Relaxed crystal structures

SiTe2 (P-3m1), relaxed in LDA:
{"group": "P-3m1", "cell": {"a": 3.721, "c": 6.507}, "sites": [["Si", "1a", 0, 0, 0], ["Te", "2d", "1/3", "2/3", 0.2498]]}

Sc3SiTe2 (Immm), relaxed in r2SCAN+rVV10:
{"group": "Immm", "cell": {"a": 4.027, "b": 5.7, "c": 12.361}, "sites": [["Sc", "2a", 0, 0, 0], ["Sc", "4i", 0, 0, 0.3576], ["Si", "2d", 0.5, 0, 0.5], ["Te", "4j", 0.5, 0, 0.1738]]}
